Relaxed structures: NiGaAlO4

One point defect at a time was put into NiGaAlO4: O vacancy (next to 1 Al, 1 Ga and 2 Ni); Ga-on-Ni antisite. The perfect cell has 28 atoms. Its lattice was held, and the atoms relaxed.

A neutral O vacancy (next to 1 Al, 1 Ga and 2 Ni) in NiGaAlO4 (Imma), 28-atom cell, spin-polarized, not the ground state, relaxed in r2SCAN:
27
Lattice="-5.6953 0 0 0 -5.7918 0 0 0 8.1742" pbc="T T T"
Al 0 -5.776 0.042
O -4.412 -4.309 0.035
O -1.283 -4.309 0.035
O -4.413 -1.473 0.023
O -1.283 -1.473 0.023
Ga -2.848 -4.374 1.12
O 0 -0.012 1.904
Ni -4.366 -1.522 2.078
Ni -1.33 -1.522 2.078
O -2.848 -2.87 2.203
O -2.848 -0.107 2.17
Ga 0 -4.09 2.88
Al -2.848 -5.786 4.061
O -4.137 -4.352 4.079
O -1.559 -4.352 4.079
Al -2.848 -2.922 4.101
O -4.139 -1.451 4.097
O -1.557 -1.451 4.097
Ga 0 -1.416 5.146
O -2.848 -5.78 5.99
O -2.848 -2.933 5.992
Ni -4.273 -4.358 6.116
Ni -1.422 -4.358 6.116
O 0 -2.919 6.242
O 0 -5.773 6.327
Ga -2.848 -1.462 7.108
Al 0 -2.87 8.063

A neutral O vacancy (next to 1 Al, 1 Ga and 2 Ni) in NiGaAlO4 (Imma), 28-atom cell, spin-polarized, not the ground state, relaxed in PBEsol:
27
Lattice="-5.6883 0 0 0 -5.7948 0 0 0 8.1698" pbc="T T T"
Al 0 -5.782 0.038
O -4.408 -4.314 0.036
O -1.28 -4.314 0.036
O -4.408 -1.47 0.025
O -1.281 -1.47 0.025
Ga -2.844 -4.376 1.124
O 0 -0.033 1.91
Ni -4.376 -1.526 2.073
Ni -1.312 -1.526 2.073
O -2.844 -2.855 2.195
O -2.844 -0.121 2.165
Ga 0 -4.086 2.882
Al -2.844 -5.789 4.057
O -4.133 -4.35 4.08
O -1.555 -4.35 4.08
Al -2.844 -2.92 4.097
O -4.135 -1.453 4.087
O -1.553 -1.453 4.087
Ga 0 -1.418 5.144
O -2.844 -5.771 5.985
O -2.844 -2.942 5.991
Ni -4.267 -4.357 6.115
Ni -1.421 -4.357 6.115
O 0 -2.931 6.238
O 0 -5.764 6.316
Ga -2.844 -1.46 7.105
Al 0 -2.872 8.071

A neutral O vacancy (next to 1 Al, 1 Ga and 2 Ni) in NiGaAlO4 (Imma), 28-atom cell, spin-polarized, not the ground state, relaxed in r2SCAN+rVV10:
27
Lattice="-5.6791 0 0 0 -5.7822 0 0 0 8.1584" pbc="T T T"
Al 0 -5.766 0.043
O -4.399 -4.302 0.034
O -1.281 -4.302 0.034
O -4.399 -1.47 0.025
O -1.28 -1.47 0.025
Ga -2.84 -4.369 1.117
O 0 -0.007 1.904
Ni -4.357 -1.522 2.075
Ni -1.323 -1.522 2.075
O -2.84 -2.866 2.197
O -2.84 -0.111 2.163
Ga 0 -4.079 2.874
Al -2.84 -5.777 4.052
O -4.128 -4.344 4.069
O -1.551 -4.344 4.069
Al -2.84 -2.917 4.093
O -4.127 -1.45 4.088
O -1.552 -1.45 4.088
Ga 0 -1.413 5.136
O -2.84 -5.77 5.977
O -2.84 -2.928 5.981
Ni -4.261 -4.35 6.104
Ni -1.418 -4.35 6.104
O 0 -2.913 6.23
O 0 -5.764 6.315
Ga -2.84 -1.459 7.095
Al 0 -2.864 8.051

A neutral Ga-on-Ni antisite in NiGaAlO4 (Imma), 28-atom cell, spin-polarized, not the ground state, relaxed in r2SCAN:
{"group": "P2/m", "cell": {"a": 5.695, "b": 5.792, "c": 8.174, "beta": 90.0}, "sites": [["Al", "4o", 0.2459, 0.2518, 0.2523], ["Ga", "1d", 0.5, 0, 0], ["Ga", "2m", 0.2472, 0, 0.6157], ["Ga", "2n", 0.2553, 0.5, 0.8829], ["Ni", "1a", 0, 0, 0], ["Ni", "1f", 0, 0.5, 0.5], ["Ni", "1h", 0.5, 0.5, 0.5], ["O", "2m", 0.0243, 0, 0.2519], ["O", "2m", 0.4818, 0, 0.2444], ["O", "2n", 0.0224, 0.5, 0.2409], ["O", "2n", 0.4734, 0.5, 0.2474], ["O", "4o", 0.2508, 0.2536, 0.4793], ["O", "4o", 0.2596, 0.2386, 0.0186]]}

A neutral Ga-on-Ni antisite in NiGaAlO4 (Imma), 28-atom cell, spin-polarized, not the ground state, relaxed in PBEsol:
{"group": "P2/m", "cell": {"a": 5.688, "b": 5.795, "c": 8.17, "beta": 90.0}, "sites": [["Al", "4o", 0.2446, 0.252, 0.2528], ["Ga", "1d", 0.5, 0, 0], ["Ga", "2m", 0.2478, 0, 0.6152], ["Ga", "2n", 0.2567, 0.5, 0.8829], ["Ni", "1a", 0, 0, 0], ["Ni", "1f", 0, 0.5, 0.5], ["Ni", "1h", 0.5, 0.5, 0.5], ["O", "2m", 0.0235, 0, 0.2521], ["O", "2m", 0.4809, 0, 0.2444], ["O", "2n", 0.0205, 0.5, 0.2416], ["O", "2n", 0.4725, 0.5, 0.2476], ["O", "4o", 0.251, 0.2554, 0.4802], ["O", "4o", 0.2584, 0.2386, 0.0185]]}

A neutral Ga-on-Ni antisite in NiGaAlO4 (Imma), 28-atom cell, spin-polarized, not the ground state, relaxed in r2SCAN+rVV10:
{"group": "P2/m", "cell": {"a": 5.679, "b": 5.782, "c": 8.158, "beta": 90.0}, "sites": [["Al", "4o", 0.2459, 0.2518, 0.2523], ["Ga", "1d", 0.5, 0, 0], ["Ga", "2m", 0.2473, 0, 0.6159], ["Ga", "2n", 0.2552, 0.5, 0.8828], ["Ni", "1a", 0, 0, 0], ["Ni", "1f", 0, 0.5, 0.5], ["Ni", "1h", 0.5, 0.5, 0.5], ["O", "2m", 0.0241, 0, 0.2516], ["O", "2m", 0.4818, 0, 0.2443], ["O", "2n", 0.0223, 0.5, 0.2413], ["O", "2n", 0.4735, 0.5, 0.2476], ["O", "4o", 0.2509, 0.2536, 0.4795], ["O", "4o", 0.2595, 0.2387, 0.0186]]}
